Relaxed surfaces of NiSiB2O6 (R-3)

Miller indices refer to the conventional cell with roughly a = 4.5 Å, c = 13.9 Å. A slab's termination, or an adsorbate's site, needn't be the most stable one. Unless it was free, the lattice is the bulk crystal's, which may come from another functional.

A (10-14) slab (8 B, 4 Ni, 24 O and 4 Si atoms, net moment 8 μB), relaxed in r2SCAN+U:
40
Lattice="4.4819 0 0 0 6.952 0 0 0 23.5946" pbc="T T F"
O 3.906 6 7.056
O 0.913 2.577 7.257
B 4.452 0.065 7.685
O 1.386 0.247 7.769
O 3.157 3.263 7.799
B 0.057 3.379 7.939
Ni 2.322 5.274 7.928
Si 2.181 1.786 8.077
O 3.667 0.961 8.476
O 0.59 4.312 8.834
O 1.673 2.025 9.684
O 3.048 5.476 9.847
Ni 4.454 1.144 10.48
B 2.248 3.011 10.465
O 3.613 3.083 10.512
Si 0.012 4.649 10.472
O 0.878 6.214 10.47
B 2.245 6.292 10.608
O 1.449 3.84 11.195
O 2.806 0.282 11.432
O 3.917 4.954 12.162
O 0.792 1.396 12.4
B 4.478 5.895 12.987
Si 2.229 0.587 13.123
O 3.11 2.153 13.083
B 4.475 2.225 13.129
Ni 2.269 4.092 13.115
O 1.363 5.974 13.124
O 3.675 6.712 13.748
O 0.568 3.211 13.91
O 1.651 0.924 14.761
O 3.056 4.275 15.118
Si 0.06 3.45 15.517
B 2.184 1.857 15.656
Ni 4.401 6.914 15.667
O 3.566 1.973 15.796
O 0.855 4.989 15.826
B 2.271 5.171 15.909
O 1.328 2.659 16.337
O 2.817 6.188 16.539
